Relaxed surfaces of BaRu2Ge2 (I4/mmm)

Miller indices refer to the conventional cell with roughly a = 4.3 Å, c = 11.5 Å. A slab's termination, or an adsorbate's site, needn't be the most stable one. Unless it was free, the lattice is the bulk crystal's, which may come from another functional.

A (001) slab with C added as an adsorbate (4 Ba, 1 C, 8 Ge and 8 Ru atoms), relaxed in RPBE with the first 11 atoms held:
21
Lattice="6.2708 0 0 0 6.2708 0 0 0 27.1135" pbc="T T F"
Ba 0 0 6.994
Ge 3.135 0 8.426
Ge 0 3.135 8.426
Ru 1.573 1.573 9.483
Ru 4.698 1.573 9.483
Ru 1.573 4.698 9.483
Ru 4.698 4.698 9.483
Ge 0 0 10.543
Ge 3.135 3.135 10.561
Ba 3.135 0 12.307
Ba 0 3.135 12.307
Ge 0.045 6.224 14.039
Ge 3.143 3.214 14.055
Ru 4.732 1.576 15.073
Ru 1.432 4.56 15.231
Ru 1.75 1.364 15.267
Ru 4.496 4.9 15.33
C 3.449 0.306 15.693
Ge 6.233 3.05 16.425
Ge 2.276 5.735 17.165
Ba 3.228 2.633 17.839

A (001) slab with C added as an adsorbate (4 Ba, 1 C, 8 Ge and 8 Ru atoms), relaxed in RPBE with the first 11 atoms held:
21
Lattice="6.2708 0 0 0 6.2708 0 0 0 27.1135" pbc="T T F"
Ba 0 0 6.994
Ge 3.135 0 8.426
Ge 0 3.135 8.426
Ru 1.573 1.573 9.483
Ru 4.698 1.573 9.483
Ru 1.573 4.698 9.483
Ru 4.698 4.698 9.483
Ge 0 0 10.543
Ge 3.135 3.135 10.561
Ba 3.135 0 12.307
Ba 0 3.135 12.307
Ge 0.043 0 14.007
Ge 3.161 3.135 14.074
Ru 4.613 1.432 15.176
Ru 4.613 4.839 15.176
Ru 1.616 1.5 15.261
Ru 1.616 4.771 15.261
C 3.415 0 15.914
Ge 6.248 3.135 16.044
Ge 1.962 0 17.29
Ba 3.203 3.135 17.7

A (001) slab with O added as an adsorbate (4 Ba, 8 Ge, 1 O and 8 Ru atoms), relaxed in RPBE with the first 11 atoms held:
21
Lattice="6.2708 0 0 0 6.2708 0 0 0 27.1135" pbc="T T F"
Ba 0 0 6.994
Ge 3.135 0 8.426
Ge 0 3.135 8.426
Ru 1.573 1.573 9.483
Ru 4.698 1.573 9.483
Ru 1.573 4.698 9.483
Ru 4.698 4.698 9.483
Ge 0 0 10.543
Ge 3.135 3.135 10.561
Ba 3.135 0 12.307
Ba 0 3.135 12.307
Ge 0 0.015 14.1
Ge 3.135 3.118 14.101
Ru 1.579 4.711 15.109
Ru 4.692 4.711 15.109
Ru 1.591 1.545 15.17
Ru 4.68 1.545 15.17
Ge 0 3.136 16.061
Ge 3.135 6.25 16.34
Ba 3.135 3.404 17.942
O 3.135 5.846 18.105

A (001) slab with O added as an adsorbate (4 Ba, 8 Ge, 1 O and 8 Ru atoms), relaxed in RPBE with the first 11 atoms held:
21
Lattice="6.2708 0 0 0 6.2708 0 0 0 27.1135" pbc="T T F"
Ba 0 0 6.994
Ge 3.135 0 8.426
Ge 0 3.135 8.426
Ru 1.573 1.573 9.483
Ru 4.698 1.573 9.483
Ru 1.573 4.698 9.483
Ru 4.698 4.698 9.483
Ge 0 0 10.543
Ge 3.135 3.135 10.561
Ba 3.135 0 12.307
Ba 0 3.135 12.307
Ge 0.003 0 14.108
Ge 3.138 3.135 14.08
Ru 1.595 1.553 15.135
Ru 4.682 1.554 15.134
Ru 1.595 4.717 15.135
Ru 4.682 4.717 15.134
Ge 0.003 3.135 16.045
Ge 3.14 0 16.357
Ba 3.14 3.135 17.872
O 3.14 0 18.139

A (001) slab (4 Ba, 8 Ge and 8 Ru atoms), relaxed in RPBE with the first 11 atoms held:
20
Lattice="6.2708 0 0 0 6.2708 0 0 0 27.1135" pbc="T T F"
Ba 0 0 6.994
Ge 3.135 0 8.426
Ge 0 3.135 8.426
Ru 1.573 1.573 9.483
Ru 4.698 1.573 9.483
Ru 1.573 4.698 9.483
Ru 4.698 4.698 9.483
Ge 0 0 10.543
Ge 3.135 3.135 10.561
Ba 3.135 0 12.307
Ba 0 3.135 12.307
Ge 3.135 3.135 14.088
Ge 0 6.27 14.073
Ru 1.571 1.554 15.146
Ru 4.7 1.554 15.146
Ru 1.57 4.712 15.148
Ru 4.701 4.712 15.148
Ge 0 3.133 16.163
Ge 3.135 6.269 16.235
Ba 3.135 3.132 17.632
